Relaxed crystal structures

Ba2GdCu3O6 (P4/mmm), relaxed in r2SCAN:
{"group": "P4/mmm", "cell": {"a": 3.862, "c": 11.901}, "sites": [["Ba", "2g", 0, 0, 0.3072], ["Gd", "1a", 0, 0, 0], ["Cu", "1d", 0.5, 0.5, 0.5], ["Cu", "2h", 0.5, 0.5, 0.1383], ["O", "2h", 0.5, 0.5, 0.349], ["O", "4i", 0, 0.5, 0.1237]]}

Cu2ZnPdO4 (C2/c), relaxed in r2SCAN:
{"group": "C2/c", "cell": {"a": 8.37, "b": 8.328, "c": 6.739, "beta": 128.95}, "sites": [["Cu", "4a", 0, 0, 0], ["Cu", "4c", 0.25, 0.25, 0], ["Zn", "4b", 0, 0.5, 0], ["Pd", "4d", 0.25, 0.25, 0.5], ["O", "4e", 0, 0.1153, 0.25], ["O", "4e", 0, 0.6297, 0.25], ["O", "8f", 0.2388, 0.8744, 0.2486]]}

Cu2PdO3 (C2/c), relaxed in r2SCAN:
{"group": "C2/c", "cell": {"a": 12.454, "b": 4.191, "c": 6.588, "beta": 127.88}, "sites": [["Pd", "4a", 0, 0, 0], ["Cu", "8f", 0.3343, 0.0112, -0.0008], ["O", "4e", 0, 0.2756, 0.25], ["O", "8f", 0.3285, 0.2448, 0.2465]]}

Cu2PdO3 (Ama2), relaxed in r2SCAN:
{"group": "Ama2", "cell": {"a": 5.209, "b": 12.428, "c": 4.192}, "sites": [["Pd", "4b", 0.25, 0.9149, 0.002], ["Cu", "4b", 0.25, 0.5839, 0.0077], ["Cu", "4b", 0.25, 0.2536, 0.9844], ["O", "4a", 0, 0, 0.2689], ["O", "8c", 0.0039, 0.6706, 0.241]]}

Cu2HgPdO4 (C2), relaxed in r2SCAN:
{"group": "C2", "cell": {"a": 11.504, "b": 4.335, "c": 8.796, "beta": 113.4}, "sites": [["Hg", "4c", 0.8812, 0, 0.8095], ["Pd", "4c", 0.8734, -0.0303, 0.3196], ["Cu", "4c", 0.8713, 0.5145, 0.0616], ["Cu", "4c", 0.8766, 0.4666, 0.5597], ["O", "2a", 0, 0.3599, 0], ["O", "2b", 0, 0.2256, 0.5], ["O", "4c", -0.0052, 0.6987, 0.2641], ["O", "4c", 0.7498, 0.2619, 0.8911], ["O", "4c", 0.7542, 0.196, 0.4]]}

Cu3Pd2O5 (P42/m), relaxed in r2SCAN:
{"group": "P4_2/m", "cell": {"a": 6.598, "c": 5.237}, "sites": [["Pd", "4j", 0.1025, 0.7907, 0], ["Cu", "4j", 0.3035, 0.3894, 0], ["Cu", "2d", 0, 0.5, 0.5], ["O", "2e", 0, 0, 0.25], ["O", "8k", 0.2038, 0.5839, 0.2518]]}
